Relaxed structures from a DFT study of the aqueous equilibrium [AsO2(HO2)2]⁻ + H2O ⇌ [AsO2(HO2)2(OH)]²⁻ + H⁺; ligand, in any protonation state: peroxide

They can include metastable forms and fragments. Learned potentials proposed many of the starting structures.

A dissolved species (1 As, 2 H and 6 O atoms, charge -1, singlet), relaxed in B3LYP-D4 in a continuum of water:
9
pbc="F F F"
As 0.997 -0.166 0.113
O -0.223 -1.507 -0.135
O -1.067 -1.658 1.024
O -0.124 1.271 0.271
O -0.903 1.448 -0.929
O 1.809 -0.141 -1.321
O 1.695 -0.252 1.604
H -1.82 -1.074 0.812
H -0.363 2.08 -1.44

A dissolved species (1 As, 4 H and 7 O atoms, charge -1, singlet), relaxed in B3LYP-D4 in a continuum of water:
12
pbc="F F F"
As -0.026 -0.196 0.227
O -1.263 0.473 -2.173
O -1.147 -0.655 -1.266
O 0.941 -0.025 1.838
O 1.788 1.146 1.765
O -0.251 1.457 0.027
O -1.009 -1.33 1.176
O 1.387 -0.98 -0.522
H -1.022 1.218 -1.56
H 1.199 1.782 1.296
H 1.145 -1.243 -1.427
H -1.743 -1.646 0.619

A dissolved species (1 As, 2 H and 6 O atoms, charge -1, singlet), relaxed in B3LYP-D4 in a continuum of water:
9
pbc="F F F"
As -0.919 0.458 0.517
O -0.771 -1.035 -0.532
O -0.339 -0.689 -1.863
O 0.825 1.013 0.511
O 1.682 0.02 1.108
O -1.358 -0.166 1.979
O -1.696 1.683 -0.265
H 0.632 -0.761 -1.794
H 1.943 -0.522 0.339

A dissolved species (1 As, 6 H and 8 O atoms, charge -1, singlet), relaxed in B3LYP-D4 in a continuum of water:
15
pbc="F F F"
As -0.287 -0.434 -0.294
O 0.211 1.266 -1.044
O 0.369 2.28 -0.028
O 0.955 -0.191 1.158
O 2.214 0.343 0.718
O 1 -1.225 -1.325
O -1.553 0.558 0.647
O -0.804 -1.983 0.531
O -1.436 -0.7 -1.669
H -0.435 2.133 0.522
H 1.987 1.288 0.58
H 1.86 -0.898 -1.009
H -1.705 0.143 1.511
H -0.089 -2.266 1.124
H -2.291 -0.315 -1.422

A dissolved species (1 As, 4 H and 7 O atoms, charge -1, singlet), relaxed in B3LYP-D4 in a continuum of water:
12
pbc="F F F"
As 0.032 0.229 -0.104
O 0.168 -2.475 -0.777
O 0.087 -1.163 -1.398
O -0.358 2.814 0.777
O 0.049 1.524 1.305
O -1.638 -0.26 0.288
O 1.211 -0.608 0.927
O 0.322 1.364 -1.298
H 0.928 -2.863 -1.246
H -1.935 0.273 1.046
H 1.218 -1.547 0.652
H -0.084 2.711 -0.172

A dissolved species (1 As, 4 H and 7 O atoms, charge -1, singlet), relaxed in B3LYP-D4 in a continuum of water:
12
pbc="F F F"
As 0.322 0.193 0.131
O -0.869 -1.469 -1.767
O 0.369 -1.345 -1.029
O -0.115 2.67 1.201
O 0.466 1.399 1.589
O -1.337 -0.191 0.656
O 1.653 -0.634 0.978
O 0.529 1.366 -1.042
H -1.128 -2.386 -1.564
H -1.744 -0.755 -0.03
H 1.733 -1.543 0.637
H 0.121 2.695 0.24

A dissolved species with 12 outer waters (1 As, 30 H and 20 O atoms, charge -1, singlet), relaxed in B3LYP-D4 in a continuum of water:
51
pbc="F F F"
As 0.355 -0.022 -0.749
O 0.114 1.84 -1.113
O -0.182 2.632 0.054
O 2.069 0.388 0.117
O 2.975 1.126 -0.718
O 1.222 -0.044 -2.37
O -0.393 0.172 0.922
O 0.618 -1.793 -0.417
O -1.233 -0.389 -1.524
H -1.121 2.953 -0.134
H 2.808 2.072 -0.42
H 2.065 0.435 -2.24
H -0.463 1.139 1.074
H 1.558 -2.009 -0.233
H -1.203 -1.201 -2.092
O 2.996 3.343 2.907
H 2.86 2.362 2.972
H 2.285 3.734 3.437
O 1.469 -2.455 -3.59
H 1.466 -1.59 -3.106
H 1.942 -3.066 -3.006
O 2.411 3.56 0.209
H 1.437 3.438 0.191
H 2.641 3.542 1.17
O 0.555 -0.999 3.229
H 0.189 -0.626 2.392
H -0.129 -0.834 3.895
O 2.763 0.645 2.769
H 2.553 0.597 1.808
H 2.033 0.122 3.167
O -2.639 3.374 -0.501
H -3.141 3.584 0.301
H -3.036 2.525 -0.849
O -3.528 1.056 -1.498
H -4.074 0.572 -0.834
H -2.683 0.543 -1.534
O -2.624 -1.349 1.576
H -1.903 -0.719 1.35
H -2.3 -2.192 1.181
O -4.885 -0.363 0.458
H -5.393 -1.1 0.087
H -4.08 -0.78 0.866
O -1.331 -3.505 0.388
H -1.759 -3.85 -0.409
H -0.614 -2.908 0.057
O -1.25 -2.566 -3.192
H -1.5 -3.378 -2.726
H -0.282 -2.658 -3.369
O 3.334 -2.069 0.265
H 3.117 -1.111 0.287
H 3.908 -2.176 -0.508

A dissolved species with 12 outer waters (1 As, 26 H and 18 O atoms, charge -1, singlet), relaxed in B3LYP-D4 in a continuum of water:
45
pbc="F F F"
As -0.631 2.333 0.742
O -1.109 0.656 0.232
O -1.008 0.474 -1.191
O 1.123 2.417 0.318
O 1.851 1.314 0.897
O -0.864 2.308 2.381
O -1.311 3.474 -0.248
H -0.042 0.182 -1.298
H 1.836 0.675 0.124
O -3.542 2.521 -1.615
H -2.759 2.847 -1.114
H -3.301 1.614 -1.857
O -0.148 -1.526 1.715
H -0.096 -1.054 2.583
H -0.351 -0.804 1.085
O 1.569 -3.402 0.796
H 1.018 -2.677 1.192
H 2.246 -3.614 1.456
O 1.991 1.867 -3.187
H 1.245 2.494 -3.003
H 2.796 2.381 -3.025
O -0.187 0.122 3.897
H -0.42 0.912 3.35
H 0.683 0.33 4.271
O 1.369 3.349 3.712
H 2.109 2.836 3.355
H 0.584 3.003 3.23
O -0.109 3.58 -2.731
H -0.826 3.37 -3.349
H -0.528 3.527 -1.836
O -2.912 -1.564 -1.399
H -2.753 -2.087 -2.199
H -2.212 -0.873 -1.407
O -2.372 -3.041 0.919
H -1.642 -2.516 1.317
H -2.596 -2.546 0.097
O 2.354 -2.603 -1.693
H 2.142 -2.937 -0.785
H 3.316 -2.691 -1.779
O 1.527 -0.053 -1.345
H 1.875 -0.961 -1.545
H 1.812 0.569 -2.064
O -0.623 -5.115 0.193
H -1.315 -4.45 0.414
H 0.209 -4.639 0.395

A dissolved species (1 As, 3 H and 7 O atoms, charge -2, singlet), relaxed in B3LYP-D4 in a continuum of water:
11
pbc="F F F"
As 0.173 -0.284 -0.552
O 0.448 1.589 -1.099
O -0.256 2.474 -0.173
O 0.002 -2.118 0.064
O -0.766 -2.152 1.305
O 0.569 -0.808 -2.092
O 1.556 -0.116 0.604
O -1.335 0.12 0.132
H -0.964 1.846 0.136
H -1.323 -1.34 1.171
H 1.896 0.789 0.506

A dissolved species (1 As, 1 H and 6 O atoms, charge -2, singlet), relaxed in B3LYP-D4 in a continuum of water:
8
pbc="F F F"
As 0.694 -0.574 -0.488
O -0.277 -0.854 1.042
O -0.601 0.406 1.694
O 0.096 1.068 -0.914
O -1.32 1.233 -0.524
O 0.163 -1.771 -1.506
O 2.315 -0.399 -0.184
H -1.069 0.89 0.88

A dissolved species (1 As, 5 H and 8 O atoms, charge -2, singlet), relaxed in B3LYP-D4 in a continuum of water:
14
pbc="F F F"
As -0.089 0.255 0.246
O -0.861 -1.781 -1.543
O -1.322 -0.469 -1.096
O 2.08 0.562 -1.495
O 0.842 1.247 -1.148
O 0.988 -1.111 0.04
O 0.896 1.093 1.569
O -1.18 1.746 0.139
O -1.167 -0.481 1.578
H 0.003 -1.823 -1.013
H 1.924 -0.299 -0.982
H -1.899 1.601 0.775
H 1.617 0.487 1.803
H -1.831 -1.027 1.127

A dissolved species (1 As, 3 H and 7 O atoms, charge -2, singlet), relaxed in B3LYP-D4 in a continuum of water:
11
pbc="F F F"
As -0.093 -0.195 -0.12
O -0.143 0.21 -2.018
O 1.167 -0.065 -2.602
O 0.005 -0.481 1.828
O -1.223 0.015 2.445
O -1.779 -0.283 -0.088
O 0.578 1.467 0.129
O 1.073 -1.395 -0.348
H -1.833 -0.061 1.662
H 1.48 -0.765 -1.967
H 0.769 1.554 1.079

A dissolved species with 12 outer waters (1 As, 27 H and 19 O atoms, charge -2, singlet), relaxed in B3LYP-D4 in a continuum of water:
47
pbc="F F F"
As -0.292 0.181 -0.475
O 0.539 0.494 -2.207
O 1.979 0.598 -2.189
O -1.237 -0.049 1.254
O -2.542 0.581 1.184
O -1.787 0.337 -1.249
O 0.463 1.67 0.112
O 0.555 -1.254 -0.155
H -2.652 0.605 0.188
H 2.257 -0.36 -2.194
H 0.804 1.56 1.05
O -0.13 2.757 -3.628
H 0.054 2.021 -2.997
H 0.598 2.647 -4.269
O 2.304 -2.059 -1.953
H 3.112 -2.313 -1.483
H 1.636 -1.848 -1.236
O 1.849 -1.368 2.193
H 1.218 -1.755 2.819
H 1.354 -1.339 1.329
O -2.166 2.731 2.796
H -2.327 2.02 2.127
H -1.639 3.396 2.328
O 1.594 1.372 2.519
H 1.758 0.399 2.472
H 0.939 1.471 3.254
O 2.336 1.683 -4.762
H 2.276 1.259 -3.876
H 2.089 0.982 -5.383
O -2.428 1.019 -3.79
H -1.771 1.721 -3.974
H -2.205 0.76 -2.857
O -1.577 -2.322 2.626
H -1.492 -1.49 2.089
H -1.124 -2.985 2.061
O -0.305 1.539 4.502
H -1.034 1.904 3.948
H -0.492 0.578 4.613
O -0.314 -3.715 0.542
H -0.038 -2.812 0.237
H 0.518 -4.175 0.732
O -0.565 -1.222 4.899
H 0.341 -1.53 5.048
H -0.869 -1.701 4.085
O -0.416 -0.98 -4.352
H 0.047 -0.582 -3.582
H -1.22 -0.425 -4.394
